Relaxed crystal structures

CaCe2PbN (P4/mmm), relaxed in r2SCAN:
{"group": "P4/mmm", "cell": {"a": 4.984, "c": 4.994}, "sites": [["Pb", "1a", 0, 0, 0], ["Ca", "1c", 0.5, 0.5, 0], ["Ce", "2e", 0, 0.5, 0.5], ["N", "1d", 0.5, 0.5, 0.5]]}
